Relaxed crystal structures

Y3Ni4P4 (Immm), relaxed in r2SCAN:
{"group": "Immm", "cell": {"a": 3.847, "b": 3.884, "c": 22.73}, "sites": [["Y", "2a", 0, 0, 0], ["Y", "4j", 0.5, 0, 0.1492], ["Ni", "4i", 0, 0, 0.2506], ["Ni", "4j", 0.5, 0, 0.4043], ["P", "4i", 0, 0, 0.4481], ["P", "4j", 0.5, 0, 0.306]]}

YNi4P2 (P42/mnm), relaxed in r2SCAN:
{"group": "P4_2/mnm", "cell": {"a": 7.065, "c": 3.572}, "sites": [["Y", "2a", 0, 0, 0], ["Ni", "8i", 0.1628, 0.5845, 0], ["P", "4f", 0.2792, 0.2792, 0]]}

Y5SnSe5 (C2/m), relaxed in r2SCAN:
{"group": "C2/m", "cell": {"a": 13.091, "b": 5.857, "c": 8.283, "beta": 108.39}, "sites": [["Y", "2a", 0, 0, 0], ["Y", "4i", 0.333, 0, 0.6601], ["Y", "4i", 0.3367, 0, 0.1773], ["Sn", "2b", 0, 0.5, 0], ["Se", "2d", 0, 0.5, 0.5], ["Se", "4i", 0.1687, 0, 0.3343], ["Se", "4i", 0.1718, 0, 0.8396]]}

Y3Ni4P4 (Immm), relaxed in r2SCAN:
{"group": "Immm", "cell": {"a": 12.946, "b": 6.474, "c": 3.945}, "sites": [["Y", "2d", 0.5, 0, 0.5], ["Y", "4e", 0.1287, 0, 0], ["Ni", "8n", 0.328, 0.1935, 0], ["P", "4f", 0.2165, 0.5, 0], ["P", "4h", 0, 0.1995, 0.5]]}
